Relaxed structures from a DFT study of CH3C(CH)O adsorbed on Ir(111)

They can include metastable forms and reference structures, such as a clean host or a free molecule. Learned potentials proposed many of the starting structures, and made any amorphous part.

A slab (C3H4Ir96O), relaxed in rev-vdW-DF2 with the first 64 atoms held:
104
Lattice="10.9144 0 0 -5.4572 9.4522 0 0 0 30" pbc="T T F"
Ir 1.364 0.788 6
Ir 4.093 0.788 6
Ir 6.822 0.788 6
Ir 9.55 0.788 6
Ir 0 3.151 6
Ir 2.729 3.151 6
Ir 5.457 3.151 6
Ir 8.186 3.151 6
Ir -1.364 5.514 6
Ir 1.364 5.514 6
Ir 4.093 5.514 6
Ir 6.822 5.514 6
Ir -2.729 7.877 6
Ir 0 7.877 6
Ir 2.729 7.877 6
Ir 5.457 7.877 6
Ir 0 0 8.228
Ir 2.729 0 8.228
Ir 5.457 0 8.228
Ir 8.186 0 8.228
Ir -1.364 2.363 8.228
Ir 1.364 2.363 8.228
Ir 4.093 2.363 8.228
Ir 6.822 2.363 8.228
Ir -2.729 4.726 8.228
Ir 0 4.726 8.228
Ir 2.729 4.726 8.228
Ir 5.457 4.726 8.228
Ir -4.093 7.089 8.228
Ir -1.364 7.089 8.228
Ir 1.364 7.089 8.228
Ir 4.093 7.089 8.228
Ir 0 1.575 10.456
Ir 2.729 1.575 10.456
Ir 5.457 1.575 10.456
Ir 8.186 1.575 10.456
Ir -1.364 3.938 10.456
Ir 1.364 3.938 10.456
Ir 4.093 3.938 10.456
Ir 6.822 3.938 10.456
Ir -2.729 6.301 10.456
Ir 0 6.301 10.456
Ir 2.729 6.301 10.456
Ir 5.457 6.301 10.456
Ir -4.093 8.665 10.456
Ir -1.364 8.665 10.456
Ir 1.364 8.665 10.456
Ir 4.093 8.665 10.456
Ir 1.364 0.788 12.684
Ir 4.093 0.788 12.684
Ir 6.822 0.788 12.684
Ir 9.55 0.788 12.684
Ir 0 3.151 12.684
Ir 2.729 3.151 12.684
Ir 5.457 3.151 12.684
Ir 8.186 3.151 12.684
Ir -1.364 5.514 12.684
Ir 1.364 5.514 12.684
Ir 4.093 5.514 12.684
Ir 6.822 5.514 12.684
Ir -2.729 7.877 12.684
Ir 0 7.877 12.684
Ir 2.729 7.877 12.684
Ir 5.457 7.877 12.684
Ir -1.362 2.359 14.902
Ir 1.369 2.357 14.896
Ir 4.098 2.358 14.897
Ir 6.825 2.363 14.89
Ir -2.724 4.733 14.902
Ir 0.002 4.725 14.898
Ir 2.738 4.725 14.898
Ir 5.466 4.733 14.906
Ir -4.089 7.086 14.925
Ir -1.374 7.08 14.905
Ir 1.366 7.079 14.91
Ir 4.107 7.085 14.905
Ir -5.444 9.441 14.917
Ir -2.733 9.44 14.919
Ir -0.001 9.438 14.893
Ir 2.737 9.439 14.896
Ir 6.836 3.865 17.049
Ir 0.002 1.592 17.073
Ir 2.753 1.589 17.075
Ir 5.469 1.551 17.079
Ir 8.198 1.55 17.079
Ir -1.346 3.922 17.084
Ir 1.378 3.933 17.082
Ir 4.098 3.924 17.082
Ir 0.003 6.289 17.084
Ir 2.753 6.284 17.081
Ir -4.086 8.704 17.137
Ir -1.33 8.653 17.074
Ir 1.375 8.654 17.082
Ir 4.083 8.655 17.076
Ir -2.715 6.279 17.186
Ir 5.472 6.283 17.186
C 6.838 6.203 18.802
O -4.071 8.55 19.207
H 6.837 5.267 19.379
C -4.072 7.363 19.662
C -4.069 7.205 21.149
H -3.213 6.584 21.455
H 5.932 6.675 21.463
H -4.019 8.181 21.643

A slab (C3H4Ir96O), relaxed in rev-vdW-DF2 with the first 64 atoms held:
104
Lattice="10.9144 0 0 -5.4572 9.4522 0 0 0 30" pbc="T T F"
Ir 1.364 0.788 6
Ir 4.093 0.788 6
Ir 6.822 0.788 6
Ir 9.55 0.788 6
Ir 0 3.151 6
Ir 2.729 3.151 6
Ir 5.457 3.151 6
Ir 8.186 3.151 6
Ir -1.364 5.514 6
Ir 1.364 5.514 6
Ir 4.093 5.514 6
Ir 6.822 5.514 6
Ir -2.729 7.877 6
Ir 0 7.877 6
Ir 2.729 7.877 6
Ir 5.457 7.877 6
Ir 0 0 8.228
Ir 2.729 0 8.228
Ir 5.457 0 8.228
Ir 8.186 0 8.228
Ir -1.364 2.363 8.228
Ir 1.364 2.363 8.228
Ir 4.093 2.363 8.228
Ir 6.822 2.363 8.228
Ir -2.729 4.726 8.228
Ir 0 4.726 8.228
Ir 2.729 4.726 8.228
Ir 5.457 4.726 8.228
Ir -4.093 7.089 8.228
Ir -1.364 7.089 8.228
Ir 1.364 7.089 8.228
Ir 4.093 7.089 8.228
Ir 0 1.575 10.456
Ir 2.729 1.575 10.456
Ir 5.457 1.575 10.456
Ir 8.186 1.575 10.456
Ir -1.364 3.938 10.456
Ir 1.364 3.938 10.456
Ir 4.093 3.938 10.456
Ir 6.822 3.938 10.456
Ir -2.729 6.301 10.456
Ir 0 6.301 10.456
Ir 2.729 6.301 10.456
Ir 5.457 6.301 10.456
Ir -4.093 8.665 10.456
Ir -1.364 8.665 10.456
Ir 1.364 8.665 10.456
Ir 4.093 8.665 10.456
Ir 1.364 0.788 12.684
Ir 4.093 0.788 12.684
Ir 6.822 0.788 12.684
Ir 9.55 0.788 12.684
Ir 0 3.151 12.684
Ir 2.729 3.151 12.684
Ir 5.457 3.151 12.684
Ir 8.186 3.151 12.684
Ir -1.364 5.514 12.684
Ir 1.364 5.514 12.684
Ir 4.093 5.514 12.684
Ir 6.822 5.514 12.684
Ir -2.729 7.877 12.684
Ir 0 7.877 12.684
Ir 2.729 7.877 12.684
Ir 5.457 7.877 12.684
Ir 0.01 0.001 14.893
Ir 8.188 0.003 14.894
Ir -1.351 2.397 14.941
Ir 1.373 2.362 14.905
Ir 4.104 2.351 14.892
Ir 6.829 2.362 14.901
Ir -2.715 4.735 14.908
Ir 0.003 4.728 14.89
Ir 2.738 4.726 14.891
Ir 5.465 4.725 14.893
Ir -4.088 7.096 14.881
Ir -1.369 7.082 14.904
Ir 4.098 7.093 14.894
Ir -2.724 9.441 14.893
Ir -0.002 9.43 14.92
Ir 1.338 7.067 14.958
Ir 2.77 1.544 17.08
Ir 0.035 1.555 17.08
Ir 5.484 1.572 17.086
Ir 8.217 1.582 17.083
Ir -1.35 3.919 17.139
Ir 1.434 3.903 17.066
Ir 4.119 3.924 17.081
Ir 6.81 3.912 17.08
Ir -2.786 6.279 17.13
Ir 2.806 6.29 17.088
Ir 5.475 6.292 17.072
Ir -4.087 8.663 17.07
Ir 1.431 8.687 17.075
Ir 4.123 8.667 17.075
Ir -1.356 8.665 17.186
Ir 0.159 6.284 17.266
C -0.873 7.429 18.719
O -0.863 5.132 18.817
C -1.781 6.263 18.976
H -0.293 7.843 19.56
H 7.701 5.231 20.21
C -2.612 6.151 20.223
H -3.292 7.011 20.299
H -1.951 6.134 21.107
